Relaxed point defects in RaZrO3 (Pm-3m)

Each is one defect in a periodic cell, named by the atoms that it adds and removes. Nearby atoms may have rearranged, and its site needn't be the most stable one. Unless it was free, the lattice is the bulk crystal's, which may come from another functional.

O in place of one Zr atom (O31Ra10Zr9, charge -3, atomic moments summing to 0.9 μB), loosely relaxed in r2SCAN:
50
Lattice="-8.4902 0 -4.2451 0 -8.4902 -4.2451 -4.2451 0 8.4902" pbc="T T T"
O -8.719 -6.374 -6.408
O -5.93 -6.51 -5.219
Ra -8.479 -4.244 -4.385
Ra -8.479 -8.477 -4.343
O -6.805 -6.345 -4.175
O -4.351 -6.376 -2.343
O -10.598 -8.441 -2.235
Zr -10.593 -6.351 -2.17
O -8.466 -6.373 -2.155
Zr -2.158 -6.362 -2.153
O -6.373 -4.321 -2.199
O -2.167 -4.216 -2.175
O -8.519 -2.159 -2.154
Zr -6.392 -2.178 -2.107
O -4.242 -2.171 -2.138
O -6.379 -0.226 -2.057
Zr -6.38 -6.4 -1.99
O -10.613 -6.356 -0.218
O -2.242 -6.34 -0.088
O -10.617 -2.084 -0.057
Ra -4.259 -0.012 -0.076
O -6.215 -6.374 -0.017
Ra -4.226 -4.227 0.006
O -6.382 -2.237 0.007
O -2.141 -2.116 -0.04
Ra -12.583 -8.336 0.133
Ra -8.644 -4.343 0.132
Ra -8.663 -8.358 0.177
O -8.217 -6.306 1.899
O -2.129 -4.211 2.029
O -4.196 -6.361 2.064
O -10.612 -4.018 2.107
Zr -10.595 -2.08 2.13
O -8.467 -2.078 2.106
Zr -6.37 -2.128 2.135
O -4.252 -2.109 2.082
Zr -2.126 -2.13 2.092
O -6.349 -0.006 2.067
O -2.185 -0.021 2.081
Zr -6.311 -6.361 2.166
O -6.296 -4.215 2.159
Ra -8.549 -4.284 4.139
O -6.388 -6.374 4.21
O -10.62 -2.081 4.234
O -6.378 -2.09 4.226
Ra -4.216 -0.029 4.259
Ra -4.079 -4.379 4.381
Zr -6.366 -2.106 6.338
O -4.264 -2.081 6.334
O -6.348 -0.014 6.346

O in place of one Zr atom (O31Ra10Zr9, charge +1, atomic moments summing to 2.6 μB), loosely relaxed in r2SCAN:
50
Lattice="-8.4902 0 -4.2451 0 -8.4902 -4.2451 -4.2451 0 8.4902" pbc="T T T"
Ra -8.443 -8.409 -8.387
O -8.697 -6.406 -6.381
O -5.862 -6.379 -5.924
O -6.121 -6.474 -4.589
Ra -8.385 -8.437 -4.416
Ra -8.405 -4.297 -4.4
O -6.377 -2.06 -4.205
O -8.442 -6.4 -2.379
O -6.383 -0.275 -2.409
Zr -10.523 -6.371 -2.291
O -6.392 -4.355 -2.269
O -6.337 -8.477 -2.196
Zr -2.156 -6.359 -2.162
O -4.348 -6.37 -2.141
O -2.141 -4.218 -2.144
Zr -6.383 -2.28 -2.055
O -8.513 -2.216 -2.072
O -4.245 -2.207 -2.085
O -10.625 -8.386 -2.005
O -10.626 -4.289 -2.033
Zr -6.374 -6.409 -1.95
O -10.55 -6.146 -0.19
O -2.261 -6.356 -0.057
O -6.529 -6.361 0.035
Ra -4.207 -4.213 0.022
O -6.373 -2.167 0.004
O -2.113 -2.167 0.014
O -10.613 -2.048 0.005
Ra -4.22 -0.097 0.032
Ra -8.586 -4.211 0.124
O -6.488 -8.44 2.117
O -4.267 -6.362 2.101
O -6.48 -4.273 2.115
O -4.257 -2.175 2.124
Zr -2.106 -2.131 2.118
Zr -10.595 -2.003 2.079
O -8.474 -2 2.11
O -2.193 -0.043 2.092
Zr -6.214 -6.362 2.186
Zr -6.376 -2.127 2.157
O -8.758 -6.405 2.295
O -10.589 -3.956 2.306
O -6.464 -6.357 4.198
O -6.399 -2.086 4.244
Ra -4.24 -0.056 4.221
Ra -8.491 -4.197 4.262
Ra -8.537 -0.019 4.311
Ra -4.143 -4.309 4.417
O -4.267 -2.013 6.347
Zr -6.358 -2.113 6.375

Ra in place of one O atom (O29Ra11Zr10, charge +2), loosely relaxed in r2SCAN:
50
Lattice="-8.4902 0 -4.2451 0 -8.4902 -4.2451 -4.2451 0 8.4902" pbc="T T T"
Ra -8.521 -7.407 -6.392
O -6.595 -6.398 -4.336
O -6.42 -2.128 -4.257
Ra -8.521 -4.194 -4.237
O -1.897 -6.415 -4.147
O -4.424 -6.245 -2.241
Zr -2.227 -2.151 -2.156
O -6.333 -8.482 -2.072
Zr -10.609 -6.331 -2.131
Zr -6.473 -6.33 -2.102
Zr -2.48 -6.21 -2.143
O -10.567 -4.246 -2.134
O -6.476 -4.213 -2.144
O -2.309 -4.174 -2.137
Zr -6.4 -2.077 -2.126
O -4.293 -2.109 -2.127
O -8.518 -1.938 -2.106
O -6.198 0.001 -2.111
O -8.54 -6.405 -2.031
O -1.992 -6.38 -0.099
O -6.365 -6.313 0.003
Ra -8.435 -4.191 -0.033
Ra -4.3 -4.165 0.021
O -10.561 -2.148 0.006
O -6.39 -2.141 0.037
O -2.114 -2.117 -0.024
Ra -4.251 -0.054 0.008
O -10.729 -6.396 0.073
Ra -8.448 -0.254 0.583
O -4.184 -6.4 2.024
O -6.38 -8.478 2.073
Zr -6.266 -6.353 2.119
Zr -10.273 -6.275 2.144
O -10.429 -4.21 2.115
Zr -10.591 -2.226 2.102
O -4.227 -2.152 2.129
Zr -2.101 -2.086 2.112
O -10.599 -0.017 2.105
O -2.314 -0.014 2.132
O -8.32 -6.255 2.23
O -6.267 -4.251 2.174
O -8.457 -2.174 2.234
Zr -6.287 -2.179 2.181
Ra -4.204 -4.203 4.238
Ra -4.249 -0.028 4.171
Ra -8.525 -4.122 4.255
O -6.364 -2.123 4.253
Ra -8.481 -0.02 4.313
O -4.238 -2.256 6.279
Ra -4.235 -0.27 7.878

Ra in place of one O atom (O29Ra11Zr10, charge +4), loosely relaxed in r2SCAN:
50
Lattice="-8.4902 0 -4.2451 0 -8.4902 -4.2451 -4.2451 0 8.4902" pbc="T T T"
O -6.241 -8.41 -6.388
Ra -8.506 -7.165 -6.353
O -6.598 -6.394 -4.387
O -6.405 -2.158 -4.258
Ra -8.535 -4.18 -4.189
O -1.885 -6.403 -4.102
O -4.509 -6.24 -2.334
Zr -2.637 -6.241 -2.155
O -2.265 -8.406 -2.1
O -8.556 -6.43 -2.094
Zr -6.541 -6.356 -2.104
Zr -10.603 -6.339 -2.135
O -2.112 -4.283 -2.123
O -10.541 -4.225 -2.133
O -6.536 -4.197 -2.131
Zr -2.182 -2.154 -2.149
Zr -6.398 -2.074 -2.12
O -4.266 -2.147 -2.124
O -8.49 -1.788 -2.131
O -2.073 -6.364 -0.105
O -6.365 -6.34 0.001
Ra -8.424 -4.196 -0.046
Ra -4.287 -4.148 0.046
O -10.563 -2.168 0
O -6.375 -2.127 0.019
O -2.108 -2.119 -0.011
Ra -4.248 -0.093 0.007
O -10.644 -6.375 0.088
Ra -8.488 -0.314 0.501
Zr -6.189 -6.368 2.114
O -4.163 -6.401 2.086
Zr -10.099 -6.282 2.141
O -10.69 -4.33 2.12
O -6.24 -4.261 2.141
Zr -10.63 -2.236 2.104
O -4.218 -2.12 2.144
Zr -2.092 -2.05 2.121
O -10.611 -0.061 2.111
O -8.495 -2.26 2.181
Zr -6.298 -2.18 2.17
O -6.382 -0.004 2.165
O -8.229 -6.251 2.324
Ra -4.196 -4.173 4.183
Ra -4.26 -0.056 4.22
Ra -8.528 -4.089 4.26
O -6.384 -2.154 4.25
Ra -8.475 -0.064 4.258
O -4.255 -2.217 6.29
O -6.347 -0.021 6.333
Ra -4.211 -0.287 8

Ra in place of one O atom (O29Ra11Zr10, charge +3, atomic moments summing to 0.6 μB), loosely relaxed in r2SCAN:
50
Lattice="-8.4902 0 -4.2451 0 -8.4902 -4.2451 -4.2451 0 8.4902" pbc="T T T"
O -6.204 -8.455 -6.372
Ra -8.521 -7.383 -6.38
O -6.6 -6.391 -4.365
O -6.414 -2.139 -4.26
Ra -8.531 -4.195 -4.233
O -1.889 -6.41 -4.128
O -4.447 -6.241 -2.273
Zr -2.216 -2.147 -2.154
O -6.342 -8.484 -2.071
O -2.319 -8.474 -2.109
Zr -10.602 -6.329 -2.132
Zr -6.495 -6.335 -2.099
Zr -2.534 -6.214 -2.146
O -10.545 -4.239 -2.133
O -6.503 -4.206 -2.142
O -2.286 -4.195 -2.134
Zr -6.4 -2.076 -2.126
O -4.289 -2.11 -2.128
O -8.503 -1.835 -2.122
O -8.54 -6.416 -2.049
O -2.016 -6.371 -0.104
O -6.362 -6.319 0.002
Ra -8.428 -4.189 -0.036
Ra -4.294 -4.156 0.029
O -10.554 -2.157 0.004
O -6.384 -2.138 0.031
O -2.115 -2.115 -0.02
Ra -4.249 -0.068 0.014
O -10.702 -6.383 0.087
Ra -8.455 -0.277 0.579
O -4.175 -6.397 2.043
O -6.371 -8.483 2.076
Zr -6.228 -6.356 2.118
Zr -10.196 -6.272 2.142
O -10.516 -4.255 2.116
Zr -10.605 -2.227 2.101
O -4.223 -2.154 2.138
Zr -2.1 -2.074 2.116
O -10.603 -0.029 2.107
O -6.266 -4.261 2.167
O -8.472 -2.216 2.22
Zr -6.287 -2.185 2.181
O -8.291 -6.271 2.259
Ra -4.204 -4.2 4.227
Ra -4.253 -0.039 4.185
Ra -8.529 -4.11 4.261
O -6.375 -2.131 4.252
Ra -8.474 -0.037 4.291
O -4.247 -2.254 6.277
Ra -4.225 -0.28 7.908

Ra in place of one Zr atom (O30Ra11Zr9, charge -2), loosely relaxed in r2SCAN:
50
Lattice="-8.4902 0 -4.2451 0 -8.4902 -4.2451 -4.2451 0 8.4902" pbc="T T T"
O -8.755 -6.441 -6.117
Ra -8.483 -4.272 -4.297
Ra -4.232 -4.255 -4.23
O -6.39 -6.135 -3.982
O -10.559 -8.462 -2.407
Zr -2.181 -6.372 -2.151
Zr -10.588 -6.349 -2.243
O -2.097 -4.223 -2.194
O -4.223 -2.24 -2.151
O -8.495 -2.137 -2.178
O -8.504 -6.36 -2.104
Zr -6.386 -6.399 -2.057
O -4.294 -6.401 -2.103
O -10.597 -4.224 -2.104
Zr -6.374 -2.231 -2.135
Zr -2.131 -2.129 -2.128
O -6.378 -4.293 -1.908
O -6.215 -0.329 -1.858
O -10.758 -6.725 -0.348
O -2.286 -6.293 -0.064
O -10.566 -2.067 -0.067
Ra -4.237 -8.489 -0.023
Ra -8.469 -4.225 0.014
Ra -4.251 -4.248 0.007
O -2.153 -2.153 -0.018
Ra -8.461 -0.009 -0.026
Ra -4.244 -0.031 0.025
Ra -0.043 -0.019 -0.013
O -6.392 -6.446 0.061
O -6.427 -2.232 0.063
O -10.824 -3.937 1.948
Ra -10.558 -6.396 2.041
O -4.214 -6.335 2.036
Zr -6.273 -6.385 2.134
Zr -6.355 -2.157 2.118
O -4.231 -2.081 2.121
Zr -2.117 -2.118 2.122
Zr -10.607 -2.022 2.112
O -6.395 -0.029 2.115
O -2.175 -0.024 2.062
O -8.171 -5.988 2.215
O -6.177 -4.197 2.175
O -8.48 -2.138 2.185
Ra -4.242 -4.232 4.22
O -10.612 -2.095 4.241
Ra -8.475 -0.035 4.218
O -6.267 -6.39 4.26
O -6.35 -2.086 4.257
O -4.278 -1.952 6.394
O -6.466 -0.005 6.414

Ra in place of one Zr atom (O30Ra11Zr9, charge -1, atomic moments summing to 0.9 μB), relaxed in r2SCAN:
50
Lattice="-8.4902 0 -4.2451 0 -8.4902 -4.2451 -4.2451 0 8.4902" pbc="T T T"
O -8.799 -6.394 -5.935
Ra -4.289 -8.476 -4.291
Ra -8.484 -4.222 -4.275
O -6.212 -6.359 -4.112
O -8.484 -6.369 -2.395
Zr -10.621 -6.339 -2.268
O -10.634 -8.42 -2.159
Zr -2.24 -6.377 -2.16
Zr -6.38 -2.189 -2.157
O -4.237 -2.184 -2.151
Zr -6.411 -6.383 -2.135
O -4.297 -6.375 -2.109
O -6.4 -4.293 -2.064
O -2.135 -4.237 -2.149
O -8.519 -2.17 -2.132
Zr -2.15 -2.149 -2.146
O -6.347 -0.276 -1.836
O -10.021 -6.323 -0.322
Ra -0.099 -0.097 -0.066
O -6.328 -6.381 0.03
O -2.394 -6.351 -0.025
Ra -8.446 -4.182 0.012
Ra -4.277 -4.232 -0.024
O -10.613 -2.095 -0.02
O -2.118 -2.114 -0.019
Ra -8.483 -0.038 -0.013
O -6.359 -2.249 0.054
Ra -10.784 -6.399 1.875
Zr -6.319 -6.37 2.126
O -2.171 -4.211 2.063
O -8.474 -2.059 2.138
Zr -6.371 -2.127 2.101
Zr -2.136 -2.121 2.106
Zr -10.621 -2.032 2.105
O -2.18 -0.021 2.08
O -8.275 -6.36 2.227
O -6.306 -4.244 2.18
O -10.58 -3.976 2.24
O -4.25 -2.121 2.153
O -6.378 -0.026 2.171
O -4.18 -6.362 2.332
Ra -8.536 -4.283 4.18
Ra -4.307 -4.14 4.19
Ra -8.433 -0.04 4.24
Ra -4.273 -0.013 4.219
O -6.268 -6.382 4.28
O -6.346 -2.144 4.251
O -10.634 -1.997 4.262
O -4.264 -2.072 6.364
O -6.33 -0.022 6.371

Zr in place of one O atom (O29Ra10Zr11, charge +2), loosely relaxed in r2SCAN:
50
Lattice="-8.4902 0 -4.2451 0 -8.4902 -4.2451 -4.2451 0 8.4902" pbc="T T T"
Zr -6.227 -6.53 -6.143
O -2.085 -6.409 -4.224
O -6.37 -2.131 -4.228
O -6.402 -6.486 -4.122
Ra -8.497 -4.288 -3.899
Zr -10.672 -6.42 -2.189
Zr -2.205 -6.455 -2.139
O -4.263 -6.324 -2.075
O -1.894 -4.356 -2.131
O -6.409 -4.287 -2.069
O -8.476 -2.165 -2.113
Zr -6.345 -2.162 -2.134
O -4.199 -2.246 -2.12
O -6.361 -0.074 -2.142
Zr -6.393 -6.409 -2.044
O -8.569 -6.392 -1.947
Ra -4.257 -4.262 -0.119
O -6.35 -6.481 0.024
O -2.052 -2.17 -0.028
O -10.622 -2.14 -0.011
O -6.386 -2.086 -0.033
Ra -4.196 -0.112 -0.013
Ra -8.531 -0.019 0.007
O -2.132 -6.446 0.053
Ra -8.559 -4.288 0.072
O -11.203 -6.026 0.382
Zr -12.38 -4.735 1.702
O -6.454 -4.26 1.969
Zr -6.482 -2.054 2.016
O -4.22 -2.011 1.968
Zr -6.379 -6.467 2.088
O -8.428 -6.41 2.079
O -4.264 -6.377 2.074
O -2.126 -4.261 2.082
Zr -10.62 -2.17 2.146
O -8.51 -2.064 2.085
Zr -2.057 -2.099 2.092
O -2.025 -0.008 2.122
O -10.666 -0.002 2.233
O -6.39 -0.013 2.151
O -10.431 -4.267 2.406
Ra -4.419 -4.03 3.442
O -6.382 -2.157 4.198
Ra -8.472 -0.098 4.248
Ra -4.265 -0.075 4.241
Ra -12.704 -0.008 4.248
Ra -8.444 -4.26 4.254
O -4.21 -2.369 6.328
Zr -6.306 -2.205 6.333
O -6.297 -0.092 6.358

Zr in place of one O atom (O29Ra10Zr11, charge +4), loosely relaxed in r2SCAN:
50
Lattice="-8.4902 0 -4.2451 0 -8.4902 -4.2451 -4.2451 0 8.4902" pbc="T T T"
Zr -8.814 -8.087 -6.754
O -6.703 -8.373 -6.437
Ra -8.472 -4.184 -4.252
O -6.372 -6.348 -4.225
O -1.434 -6.778 -3.698
O -4.303 -6.365 -2.182
Zr -6.409 -6.316 -2.155
O -2.189 -4.182 -2.172
O -8.545 -1.812 -2.162
O -6.386 -8.465 -2.062
Zr -10.584 -6.29 -2.09
O -8.496 -6.328 -2.073
O -10.545 -4.208 -2.098
O -6.438 -4.166 -2.12
Zr -6.395 -2.085 -2.144
O -4.305 -1.995 -2.124
Zr -2.355 -6.136 -1.898
O -2.112 -8.452 -1.757
O -6.361 -6.291 0.004
Ra -8.45 -4.205 -0.026
Ra -4.314 -4.115 0.043
O -10.556 -2.241 -0.013
O -6.373 -2.073 -0.003
O -2.127 -2.063 -0.014
O -10.683 -6.37 0.062
O -2.178 -6.177 0.087
Ra -4.188 -0.005 0.055
Ra -8.409 -0.022 0.366
Zr -6.295 -6.343 1.964
Zr -10.543 -2.229 2.024
O -10.51 0 1.993
O -6.354 -8.45 2.07
O -4.235 -6.341 2.098
O -10.644 -4.291 2.144
O -8.479 -2.186 2.117
Zr -2.16 -2.19 2.139
O -4.235 -2.091 2.128
Zr -10.416 -6.305 2.172
O -6.355 -4.271 2.213
Zr -6.355 -2.131 2.157
O -8.414 -6.41 2.272
Ra -4.279 -0.034 4.148
Ra -8.532 -4.141 4.25
O -10.607 -2.12 4.21
O -6.435 -2.097 4.237
Ra -8.507 -0.011 4.234
Ra -4.263 -4.275 4.259
O -4.258 -2.217 6.204
Zr -6.439 -2.078 6.331
Ra -4.055 -0.209 7.674

Zr in place of one O atom (O29Ra10Zr11, charge +6), loosely relaxed in r2SCAN:
50
Lattice="-8.4902 0 -4.2451 0 -8.4902 -4.2451 -4.2451 0 8.4902" pbc="T T T"
Zr -8.531 -4.775 -6.469
O -7.739 -6.237 -5.375
O -6.358 -2.208 -4.244
Ra -8.445 -0.029 -4.208
Ra -8.523 -4.085 -3.693
O -1.036 -6.099 -3.409
O -4.384 -6.389 -2.433
O -6.405 -8.479 -2.207
O -2.149 -8.46 -2.164
O -8.481 -6.423 -2.177
Zr -10.615 -6.462 -2.13
O -10.583 -4.271 -2.14
O -6.364 -4.326 -2.111
O -4.188 -2.216 -2.112
Zr -6.31 -2.143 -2.098
Zr -2.127 -2.116 -2.078
O -6.24 -0.037 -2.098
Zr -2.466 -6.5 -1.95
O -8.458 -2.062 -2.042
Zr -6.45 -6.412 -1.934
O -2.019 -4.329 -1.795
O -10.513 -6.472 0.002
O -6.384 -6.459 0.036
O -2.256 -6.496 0.025
Ra -8.508 -4.167 0.026
Ra -4.234 -4.176 -0.018
O -6.351 -2.172 -0.007
O -10.646 -2.078 -0.023
O -2.058 -2.076 0.016
Ra -4.231 -0.157 0.001
Ra -8.514 -0.071 0.015
O -10.698 -4.344 1.902
Zr -10.283 -6.53 1.957
Zr -6.282 -6.398 2.015
O -4.246 -2.056 2.012
O -6.367 -4.31 2.11
O -8.519 -2.19 2.114
Zr -10.601 -2.149 2.115
Zr -6.412 -2.095 2.07
Zr -2.082 -2.026 2.117
O -10.701 -0.08 2.148
O -4.25 -6.387 2.172
O -8.355 -6.388 2.48
Ra -4.161 -4.027 3.592
Ra -8.452 -4.142 4.244
O -6.35 -2.16 4.242
Ra -8.471 -0.179 4.193
Ra -4.277 -0.157 4.309
O -4.245 -2.605 6.318
O -6.268 -0.028 6.449

Zr in place of one O atom (O29Ra10Zr11, charge -2), loosely relaxed in r2SCAN:
50
Lattice="-8.4902 0 -4.2451 0 -8.4902 -4.2451 -4.2451 0 8.4902" pbc="T T T"
O -6.17 -8.466 -6.36
Zr -6.448 -6.38 -6.372
Zr -8.487 -8.42 -6.346
Ra -4.242 -8.447 -4.246
O -6.324 -6.326 -4.204
Ra -4.263 -4.251 -4.237
Ra -8.485 -4.201 -4.218
Ra -8.464 -8.418 -3.712
O -10.611 -8.47 -2.119
O -2.318 -8.445 -2.134
Zr -2.046 -6.369 -2.125
Zr -10.622 -6.258 -2.125
O -8.485 -6.298 -2.073
Zr -6.312 -6.286 -2.102
O -4.255 -6.348 -2.099
O -6.33 -4.227 -2.096
O -2.019 -4.244 -2.132
O -8.479 -2.279 -2.112
O -4.212 -2.164 -2.146
Zr -6.407 -2.056 -2.113
O -6.354 -8.467 -2.024
Ra -4.227 -8.455 -0.065
O -10.601 -6.292 -0.027
O -6.372 -6.305 0.001
O -2.148 -6.297 0.023
Ra -8.507 -4.215 -0.002
Ra -4.223 -4.206 -0.008
O -10.597 -2.116 0.02
O -6.353 -2.076 0.034
O -2.117 -2.093 -0.039
Ra -8.51 -8.463 0.061
O -6.398 -8.476 2.03
O -8.483 -6.348 2.093
Zr -6.432 -6.307 2.103
O -4.26 -6.312 2.062
O -10.706 -4.241 2.131
O -6.374 -4.216 2.103
O -2.148 -4.213 2.115
Zr -10.619 -2.158 2.123
Zr -6.329 -2.118 2.134
O -4.264 -2.112 2.135
Zr -2.071 -2.044 2.12
O -8.501 -2.154 2.184
Ra -4.272 -8.415 3.717
O -6.423 -6.319 4.198
Ra -4.238 -4.211 4.218
O -10.624 -2.123 4.23
O -6.369 -2.149 4.241
Zr -6.39 -2.137 6.345
O -4.246 -2.107 6.293

Zr in place of one O atom (O29Ra10Zr11, charge +3, atomic moments summing to 0.8 μB), loosely relaxed in r2SCAN:
50
Lattice="-8.4902 0 -4.2451 0 -8.4902 -4.2451 -4.2451 0 8.4902" pbc="T T T"
Zr -8.829 -7.968 -6.766
O -6.633 -8.393 -6.43
Ra -8.481 -4.207 -4.254
Ra -4.189 -8.484 -4.19
O -6.37 -6.335 -4.208
O -1.495 -6.723 -3.806
O -4.316 -6.37 -2.164
O -2.208 -4.182 -2.167
O -8.536 -1.797 -2.169
O -6.399 -8.47 -2.067
Zr -10.586 -6.283 -2.083
O -8.494 -6.335 -2.064
Zr -6.399 -6.31 -2.138
O -10.548 -4.202 -2.095
O -6.453 -4.167 -2.114
Zr -6.409 -2.061 -2.144
O -4.307 -2.004 -2.125
Zr -2.325 -6.171 -1.905
O -2.207 -8.477 -1.821
O -6.366 -6.301 0.034
Ra -8.446 -4.208 -0.025
Ra -4.308 -4.128 0.043
O -10.544 -2.22 -0.018
O -6.38 -2.079 0.002
O -2.131 -2.083 -0.024
O -10.659 -6.366 0.06
O -2.15 -6.199 0.09
Ra -8.417 -0.003 0.338
Zr -6.296 -6.357 2.021
Zr -10.529 -2.225 2.018
O -10.51 -0.008 2.008
O -6.348 -8.469 2.072
O -4.22 -6.356 2.095
O -10.618 -4.283 2.14
O -8.474 -2.178 2.109
O -4.243 -2.115 2.123
Zr -2.131 -2.136 2.119
Zr -10.451 -6.32 2.178
O -6.354 -4.272 2.222
Zr -6.344 -2.127 2.151
O -8.403 -6.422 2.299
O -10.602 -2.135 4.207
O -6.433 -2.099 4.235
Ra -8.506 0.001 4.247
Ra -4.276 -0.029 4.153
Ra -4.249 -4.27 4.265
Ra -8.529 -4.157 4.255
O -4.251 -2.221 6.212
Zr -6.451 -2.102 6.327
Ra -4.064 -0.24 7.707

Zr in place of one O atom (O29Ra10Zr11, charge +1, atomic moments summing to 0.6 μB), loosely relaxed in r2SCAN:
50
Lattice="-8.4902 0 -4.2451 0 -8.4902 -4.2451 -4.2451 0 8.4902" pbc="T T T"
Zr -6.241 -6.514 -6.206
O -2.214 -6.435 -4.279
Ra -4.204 -4.279 -4.226
O -6.373 -2.142 -4.226
O -6.372 -6.483 -4.148
Ra -8.494 -4.307 -3.857
Zr -10.66 -6.434 -2.15
Zr -6.348 -6.419 -2.06
Zr -2.132 -6.444 -2.142
O -4.256 -6.317 -2.09
O -6.403 -4.284 -2.072
O -1.998 -4.317 -2.101
O -8.481 -2.161 -2.106
Zr -6.345 -2.159 -2.129
O -4.22 -2.213 -2.119
O -6.384 -0.064 -2.145
O -8.552 -6.396 -1.969
Ra -4.241 -4.274 -0.115
O -6.349 -6.476 0.005
O -2.065 -2.152 -0.021
O -10.619 -2.12 -0.013
O -6.383 -2.086 -0.03
Ra -4.196 -0.093 -0.002
Ra -8.515 -0.022 0.018
O -2.138 -6.451 0.07
Ra -8.559 -4.294 0.065
O -11.074 -6.064 0.304
Zr -12.465 -4.631 1.798
O -8.446 -6.421 2.03
O -6.444 -4.26 1.964
Zr -6.46 -2.079 2.029
O -4.226 -2.052 1.99
Zr -6.394 -6.475 2.088
O -4.268 -6.399 2.077
O -2.128 -4.258 2.082
Zr -10.615 -2.2 2.141
O -8.495 -2.064 2.086
Zr -2.072 -2.103 2.101
O -6.368 -0.022 2.147
O -2.033 -0.011 2.124
O -10.65 -0.002 2.237
O -10.387 -4.277 2.367
Ra -4.411 -4.11 3.503
O -6.377 -2.17 4.198
Ra -8.467 -0.1 4.237
Ra -4.248 -0.065 4.247
Ra -12.708 -0.001 4.243
Zr -6.313 -2.199 6.339
O -6.326 -0.078 6.34
O -4.225 -2.28 6.362

Zr in place of one O atom (O29Ra10Zr11, charge +5, atomic moments summing to 0.6 μB), loosely relaxed in r2SCAN:
50
Lattice="-8.4902 0 -4.2451 0 -8.4902 -4.2451 -4.2451 0 8.4902" pbc="T T T"
Zr -8.778 -8.165 -6.643
O -6.699 -8.352 -6.386
O -6.441 -6.344 -4.274
Ra -8.487 -4.161 -4.252
O -1.196 -6.702 -3.501
O -4.313 -6.341 -2.25
Zr -6.429 -6.321 -2.192
O -2.197 -4.196 -2.15
O -8.561 -1.787 -2.211
O -6.381 -8.463 -2.076
Zr -10.582 -6.295 -2.093
O -8.498 -6.336 -2.086
O -10.554 -4.214 -2.116
O -6.452 -4.162 -2.139
Zr -6.373 -2.106 -2.149
O -4.311 -1.997 -2.129
Zr -2.399 -6.158 -1.901
O -2.141 -8.463 -1.773
O -6.348 -6.287 -0.04
Ra -8.451 -4.191 -0.047
Ra -4.317 -4.108 0.026
O -10.555 -2.236 -0.015
O -6.391 -2.083 -0.006
O -2.142 -2.045 -0.007
Ra -4.234 -0.041 0.037
O -10.636 -6.37 0.052
O -2.117 -6.213 0.054
Ra -8.423 -0.064 0.447
Zr -6.283 -6.335 1.903
Zr -10.571 -2.23 2.032
O -10.541 -0.003 2.002
O -6.358 -8.435 2.091
Zr -10.35 -6.292 2.145
O -4.234 -6.335 2.087
O -10.675 -4.299 2.142
O -8.493 -2.19 2.13
Zr -2.199 -2.203 2.133
O -4.251 -2.106 2.124
O -6.355 -4.272 2.207
Zr -6.367 -2.15 2.161
O -8.392 -6.383 2.268
Ra -8.53 -4.126 4.246
O -10.618 -2.104 4.216
O -6.431 -2.099 4.242
Ra -4.294 -0.056 4.153
Ra -8.501 -0.024 4.221
Ra -4.263 -4.26 4.251
O -4.267 -2.201 6.221
Zr -6.429 -2.082 6.337
Ra -4.063 -0.17 7.705

Zr in place of one O atom (O29Ra10Zr11, charge -1, atomic moments summing to 0.7 μB), loosely relaxed in r2SCAN:
50
Lattice="-8.4902 0 -4.2451 0 -8.4902 -4.2451 -4.2451 0 8.4902" pbc="T T T"
O -6.223 -8.477 -6.363
Zr -8.488 -8.431 -6.361
Zr -6.442 -6.367 -6.369
O -6.39 -2.118 -4.255
Ra -4.244 -8.453 -4.244
O -6.328 -6.327 -4.207
Ra -8.49 -4.206 -4.218
Ra -4.269 -4.241 -4.247
Ra -8.467 -8.426 -3.694
O -10.609 -8.464 -2.121
O -2.258 -8.433 -2.135
O -4.253 -6.38 -2.107
Zr -10.624 -6.251 -2.123
O -8.488 -6.293 -2.081
Zr -6.319 -6.289 -2.101
Zr -2.088 -6.329 -2.126
O -6.304 -4.234 -2.095
O -2.023 -4.235 -2.132
O -8.464 -2.29 -2.111
Zr -6.392 -2.088 -2.11
O -4.21 -2.146 -2.14
O -6.375 -8.47 -2.034
Ra -4.227 -8.455 -0.074
O -10.603 -6.296 -0.027
O -6.374 -6.309 0.002
O -2.153 -6.291 0.015
Ra -8.505 -4.214 -0.004
Ra -4.232 -4.2 0.006
O -10.586 -2.109 0.013
O -6.365 -2.078 0.03
O -2.102 -2.091 -0.032
Ra -8.509 -8.467 0.07
O -6.373 -8.472 2.044
O -8.485 -6.372 2.099
Zr -6.433 -6.304 2.1
O -4.259 -6.307 2.068
O -10.7 -4.241 2.131
O -6.376 -4.216 2.102
O -2.152 -4.211 2.117
Zr -10.62 -2.164 2.121
Zr -6.326 -2.122 2.14
O -4.257 -2.098 2.135
Zr -2.068 -2.057 2.117
O -8.503 -2.151 2.184
Ra -4.264 -8.419 3.697
O -6.423 -6.308 4.206
Ra -4.243 -4.215 4.22
O -6.368 -2.145 4.242
Zr -6.39 -2.129 6.345
O -4.24 -2.105 6.293

Zr in place of one O atom (O29Ra10Zr11, charge -3, atomic moments summing to 0.7 μB), loosely relaxed in r2SCAN:
50
Lattice="-8.4902 0 -4.2451 0 -8.4902 -4.2451 -4.2451 0 8.4902" pbc="T T T"
Zr -8.48 -6.75 -6.765
Ra -8.49 -4.339 -4.279
Ra -4.24 -8.448 -4.24
Ra -4.244 -4.293 -4.223
O -6.379 -2.123 -4.247
O -6.208 -6.337 -4.129
O -8.491 -6.384 -2.173
Zr -2.181 -2.165 -2.153
Zr -10.628 -6.366 -2.102
Zr -6.353 -6.361 -2.104
Zr -2.167 -6.368 -2.077
O -6.37 -4.235 -2.075
O -2.308 -4.155 -2.094
O -8.504 -2.161 -2.119
Zr -6.395 -2.106 -2.117
O -4.275 -2.067 -2.141
O -6.353 -0.059 -2.071
O -4.318 -6.369 -1.978
Ra -8.503 -8.455 0.028
Ra -4.235 -8.463 -0.017
O -6.423 -6.37 0.026
O -10.499 -6.349 -0.039
Ra -8.481 -4.288 0.004
Ra -4.24 -4.281 0.005
O -10.594 -2.145 0.003
O -6.378 -2.128 0.013
O -2.14 -2.127 -0.014
O -2.249 -6.36 0.106
Ra -8.507 -0.008 0.06
O -4.253 -6.395 2.142
O -2.155 -4.253 2.128
O -10.406 -4.159 2.148
O -6.355 -4.227 2.117
Zr -10.553 -2.168 2.104
Zr -6.356 -2.121 2.118
O -4.259 -2.134 2.123
Zr -2.114 -2.122 2.114
O -2.213 -0.093 2.141
O -10.625 -0.017 2.136
Zr -10.53 -6.352 2.154
O -8.399 -6.355 2.159
Zr -6.351 -6.366 2.157
O -8.456 -2.06 2.153
O -6.354 -0.008 2.154
O -6.411 -6.353 4.208
Ra -4.236 -4.214 4.206
O -6.369 -2.126 4.239
O -4.242 -2.201 6.335
O -6.357 -0.016 6.351
Ra -4.265 -0.264 8.229
